Relaxed surfaces of PLi3Be2O4F4 (R3)

Miller indices refer to the conventional cell with roughly a = 13.1 Å, c = 8.7 Å. A slab's termination, or an adsorbate's site, needn't be the most stable one. Unless it was free, the lattice is the bulk crystal's, which may come from another functional.

A (10-11) slab (12 Be, 24 F, 18 Li, 24 O and 6 P atoms), relaxed in r2SCAN with the first 32 atoms held:
84
Lattice="8.0476 0 0 -2.4424 7.6681 0 0 0 27.3329" pbc="T T F"
O 3.445 0.923 11.447
O 6.631 1.556 11.4
O 4.717 6.763 11.4
F 3.078 4.234 11.489
O -0.678 6.743 11.497
Be 1.648 4.858 11.613
F 5.974 4.588 11.855
Li -0.841 3.256 12.105
P 6.787 0.3 12.273
Li 4.424 4.17 12.751
Be 4.129 0.944 12.93
O 5.455 0.014 12.982
F 1.355 5.082 13.13
O -0.166 0.569 13.324
Li -0.954 7.26 13.335
F 4.432 2.401 13.401
F 3.1 0.32 13.932
F -0.635 3.028 13.946
Li 2.617 6.144 14.136
F 4.257 5.161 14.308
Li 0.065 4.664 14.439
F -1.347 5.841 14.425
Be -0.353 1.617 14.562
Li 5.06 2.642 15.211
Be 5.433 5.532 15.274
F 0.943 1.722 15.425
O 6.405 1.236 15.468
Li 2.631 0.906 15.618
F 1.04 4.799 16.009
O 2.57 6.895 15.99
O 5.789 4.231 16.184
O 5.075 6.788 16.209
F 5.773 1.772 6.775
Li 4.566 0.459 6.898
F 1.682 6.371 6.973
F 3.199 1.577 7.359
F 0.904 0.475 7.653
Li 7.244 1.215 7.663
Li 4.606 2.796 7.782
Be 1.885 5.311 7.974
Be 2.111 1.148 8.375
F 3.256 5.005 8.421
Li -0.873 6.27 8.368
O 0.644 4.575 8.489
F 6.145 0.362 9.069
O -0.684 2.584 9.099
O 1.811 2.464 9.261
O 0.229 7.588 9.287
P 0.575 3.357 9.454
F 5.932 5.675 9.53
F 4.888 2.496 9.592
Li 3.771 6.269 9.786
Be 6.214 1.723 9.855
Li 3.313 2.632 10.532
O 1.689 6.244 10.775
P 0.563 7.288 10.754
O 0.565 3.841 10.915
Be 6.055 5.918 11.05
P 6.27 0.006 16.373
F 3.655 2.194 16.557
F 0.053 7.079 16.592
Be 1.308 6.169 16.742
Li 1.041 3.074 16.871
Li -1.556 7.038 17.462
P 6.197 3.964 17.642
O -0.732 2.931 17.717
O 6.201 0.456 17.828
Be 3.664 2.654 18.07
O 2.339 3.539 18.323
O 1.375 5.906 18.319
F 0.647 0.961 18.396
O 4.977 3.497 18.44
O -1.4 5.268 18.375
Be 7.23 1.517 18.549
F 3.612 1.404 19.028
P 2.021 4.759 19.223
Be -0.077 5.629 19.305
Li 5.184 0.417 19.436
Li 1.957 0.937 19.661
Li 4.961 4.945 19.719
O 3.218 5.309 19.94
F 6.679 1.496 19.951
O 0.765 4.49 20.065
F -0.465 6.864 20.068

A (10-10) slab (18 Be, 36 F, 27 Li, 36 O and 9 P atoms), relaxed in r2SCAN with the first 46 atoms held:
126
Lattice="8.7386 0 0 0 12.9938 0 0 0 26.194" pbc="T T F"
F 3.285 4.336 10.873
O 0.652 4.261 11.077
Li 5.061 3.971 11.538
F 0.792 10.878 11.563
O 2.142 2.102 11.662
Be 2.081 3.721 11.655
P 8.031 3.866 11.687
O 7.968 2.34 11.853
F 6.618 10.575 11.915
O 5.055 2.055 11.964
Be 6.676 9.021 11.989
Li 0.776 9.097 11.991
F 3.705 11.031 12.002
Li 3.644 9.196 12.103
F 5.304 8.489 12.525
F 8.017 0.014 12.914
O 7.907 8.559 12.911
F 2.192 4.183 13.147
O 7.907 4.527 13.07
Li 0.731 11.883 13.101
F 5.304 4.896 13.203
F 2.192 8.797 13.17
Li 6.601 11.836 13.243
O 4.994 12.902 13.25
Be 7.907 1.537 13.259
Be 3.763 11.873 13.31
P 5.118 1.436 13.369
Li 2.148 1.513 13.535
F 2.392 12.602 13.503
Be 6.676 5.094 13.931
O 6.478 1.767 14.015
Li 3.644 4.908 14.026
Li 0.776 5.055 13.996
O 0.652 6.966 14.138
F 0.372 1.906 14.183
O 3.967 1.994 14.215
O 6.88 6.68 14.234
F 3.285 6.752 14.174
Li 5.061 7.51 14.158
P 8.031 7.691 14.175
Be 2.081 7.736 14.316
O 3.967 10.817 14.532
F 0.372 10.833 14.624
O 6.478 10.758 14.828
F 6.618 4.382 15.314
Li 2.148 10.468 15.289
O 1 10.636 7.028
F 6.2 10.797 7.087
Li 7.991 10.084 7.211
O 3.505 10.918 7.265
Be 4.909 10.741 7.752
F 4.205 4.078 7.923
P 2.186 10.361 7.879
Li 5.872 3.36 8.114
F 0.97 3.971 8.107
O 7.824 8.535 8.234
O 2.446 8.876 8.204
Li 3.542 2.559 8.343
F 6.943 4.69 8.307
Be 0.703 2.664 8.67
F 8.148 2.001 8.851
Li 3.705 5.366 9.087
O 2 1.94 9.172
Li 0.743 5.452 9.171
F 2.242 6.511 9.226
F 5.107 2.11 9.344
F 5.038 10.613 9.294
O 2.05 11.09 9.285
Be 2.128 8.064 9.488
F 8.168 11.64 9.534
Be 6.771 5.47 9.578
P 8.042 8.013 9.604
F 5.342 6.136 9.721
O 7.979 6.472 9.713
Li 5.074 7.977 9.87
Li 7.892 0.627 10.094
Li 6.565 11.173 10.144
Be 0.843 11.576 10.134
O 0.678 8.386 10.242
Li 3.628 11.491 10.17
O 3.542 0.426 10.444
F 6.109 0.097 10.522
P 2.178 1.126 10.476
Be 4.994 1.151 10.54
O 6.874 8.535 10.522
O 1.04 0.147 10.638
F 3.331 8.34 10.557
O 6.857 4.356 10.846
O 7.967 8.591 15.431
Be 7.912 10.201 15.35
P 5.122 10.324 15.387
O 5.062 8.822 15.616
Be 3.79 2.489 15.724
Li 6.543 2.609 15.672
Li 0.737 2.722 15.742
O 2.165 8.576 15.721
F 3.684 4.066 15.764
F 0.814 4.591 15.897
F 2.372 1.978 16.293
Li 6.648 5.923 16.251
O 5.007 1.982 16.651
Be 0.764 5.828 16.711
F 5.083 6.568 16.796
O 4.972 11.016 16.794
F 8.027 2.187 16.856
Li 3.65 5.476 16.891
F 8.029 10.681 16.919
F 2.359 11.427 17.016
F 8.18 6.325 17.146
O 2.047 6.524 17.135
Be 4.997 8.139 17.123
P 2.219 8.102 17.19
Be 3.793 11.829 17.266
Li 7.98 8.292 17.394
Li 2.108 0.762 17.634
Be 7.838 0.955 17.663
Li 6.558 11.456 17.663
O 3.576 8.396 17.806
Li 0.875 10.585 17.831
O 6.45 0.371 17.912
F 6.235 8.544 17.916
O 3.933 0.16 17.973
P 5.103 1.238 18.007
O 1.079 8.735 17.965
F 0.35 0.262 18.064
O 5.049 2.081 19.203

A (3-1-21) slab (18 Be, 36 F, 27 Li, 36 O and 9 P atoms), relaxed in r2SCAN with the first 50 atoms held:
126
Lattice="8.0476 0 0 0.7206 13.8389 0 0 0 25.4469" pbc="T T F"
Li 3.358 3.02 10.768
F 3.078 4.866 10.763
F 5.974 5.355 10.904
Li 7.093 8.409 10.854
Be 5.252 10.776 10.909
O 2.626 0.012 11.01
F 0.658 9.339 11.008
Li 2.617 11.989 10.96
F 6.549 11.298 11.604
Li 7.207 4.325 11.785
F 1.355 6.42 11.763
Li 4.424 5.44 11.889
O 3.963 10.898 11.883
O 6.631 2.5 12.022
Li 2.617 7.841 12.105
Li 6.587 13.152 12.144
Li 8.236 10.688 12.178
F 1.183 12.251 12.209
P 2.987 0.504 12.417
O 3.445 1.976 12.378
F 6.701 7.723 12.507
F 4.257 7.075 12.745
O 4.839 13.469 12.98
Li 8.113 6.709 13.106
O 7.159 0.367 13.25
O 1.764 0.399 13.343
F 4.432 4.231 13.335
O 2.57 9.417 13.338
P 3.831 10.287 13.287
P 6.787 1.847 13.405
Be 5.433 7.878 13.396
Be 1.18 13.302 13.37
F 7.412 5.046 13.495
O 5.075 9.433 13.581
Be 4.129 2.733 13.653
F 8.164 9.909 13.842
O 5.455 1.953 14.162
O 7.882 2.604 14.182
O 3.755 11.416 14.334
F 1.04 7.61 14.399
Be 1.357 9.144 14.388
Be 4.81 12.661 14.384
Li 6.521 10.212 14.593
F 6.241 12.058 14.588
Li 1.488 1.763 14.679
Be 7.694 4.13 14.733
F 1.089 12.548 14.729
F 3.1 2.692 14.833
Li 5.06 5.342 14.784
O 5.789 7.205 14.835
F 5.282 2.729 7.112
F 3.55 11.958 7.106
O 0.5 6.437 7.211
Li 4.802 1.019 7.305
F 2.966 5.151 7.35
Li 6.776 3.587 7.67
Be 1.484 5.254 7.796
Li 3.71 6.928 7.768
Li 4.506 10.769 7.886
F 6.758 13.694 7.912
Li 4.345 3.946 8.048
O 0.739 3.854 8.112
Li 2.138 12.065 8.052
O 4.17 8.938 8.162
F 5.839 5.046 8.382
F 3.507 0.593 8.633
P 0.514 7.155 8.566
O 1.004 8.584 8.559
Li 7.356 0.372 8.96
F 1.796 13.692 8.979
O 1.608 6.2 9.22
Li 5.567 13.305 9.234
O 7.271 7.047 9.387
Be 2.278 0.685 9.547
O 7.43 2.302 9.461
P 0.676 3.139 9.481
Be 5.967 6.098 9.53
O 4.642 6.979 9.539
F 1.941 10.9 9.502
P 4.325 8.489 9.604
F 4.966 11.641 9.635
O 1.908 2.258 9.695
Be 1.671 9.383 9.803
F 4.96 2.741 9.996
O 2.993 8.641 10.37
O 5.433 9.244 10.376
F 6.001 0.443 10.531
Be 6.189 2.018 10.541
O 0.629 4.185 10.606
Be 1.665 5.457 10.622
F 0.893 4.657 15.5
F 4.471 13.609 15.611
O 6.379 4.188 15.705
Li 5.177 0.911 15.784
O 1.657 9.688 15.847
Li 2.402 11.472 15.755
Li 2.586 4.111 15.907
F 3.607 5.614 16.013
Li 0.95 6.647 15.965
O 6.605 9.125 16.238
P 6.132 7.678 16.258
Li 8.305 12.552 16.378
F 6.872 0.514 16.485
F 1.264 1.383 16.464
Be 7.9 1.494 16.84
O 7.279 6.794 16.821
Be 3.584 6.923 16.823
O 2.234 7.539 17.009
P 6.205 3.639 17.124
F 1.925 12.586 17.134
Li 3.284 13.648 17.148
O 5.014 2.677 17.165
O 4.941 7.479 17.179
Be 7.556 9.893 17.25
F 7.316 11.329 17.244
P 1.971 9.103 17.279
O 7.492 2.831 17.499
Be 3.657 2.422 17.82
F 2.621 3.5 17.765
O 3.119 9.763 17.91
Be 7.206 5.838 18.012
O 0.604 9.152 18.004
O 6.06 4.776 18.121
F 3.32 1.097 18.275
Li 0.924 3.762 18.417
F 0.415 5.443 18.663
